Crystal record: AgMnF4 (P-43m)

AgMnF4 was modelled from InTiF4 (P-43m; itself a randomly generated crystal) by replacing Ti by Mn, then replacing In by Ag.

We optimised the atoms and lattice with plane-wave PBEsol in GPAW, keeping the symmetry. For comparison we relaxed it with the machine-learned potential MACE-MPA-0.

Computing times, on virtual CPUs of a shared server
Method | k-points | One run
PBEsol (GPAW) | 6×6×6 | 2.2 min on 8 CPUs
MACE-MPA-0 | n/a | under 1 s on 1 CPU
One run is the wall time to compute the 12-atom cell from scratch, at fixed geometry with those k-points, plus any analysis of its bands, orbitals and charges, which differs between methods.

A machine-learned potential finds that this structure, once disturbed, distorts and gains at least 171 meV per atom. PBEsol often misses the gap of magnetic compounds like this one. The formation energy's elemental references include antiferromagnetic fcc Mn. Bulk AgMnF4 was computed with one antiparallel order, which can lower its symmetry. At its relaxed geometry under PBEsol, the parallel order ends within 15 meV per magnetic atom, so the true order is left open.

Cubic, P-43m (No. 215), with a = 4.713 Å
F 4e (0.227, 0.227, 0.773)
Mn 1a (0, 0, 0)
Ag 1b (1/2, 1/2, 1/2)

Property | Method and value
Formation energy (eV/atom) | PBEsol gives −1.574
Volume per atom (Å³) | PBEsol gives 17.45, MACE-MPA-0 gives 18.36

It has no band gap in PBEsol, and the states at the Fermi level are mainly Mn d and F p.

At 0 K, MACE-MPA-0 finds it unstable, with imaginary vibration at the zone centre (down to 81i cm⁻¹).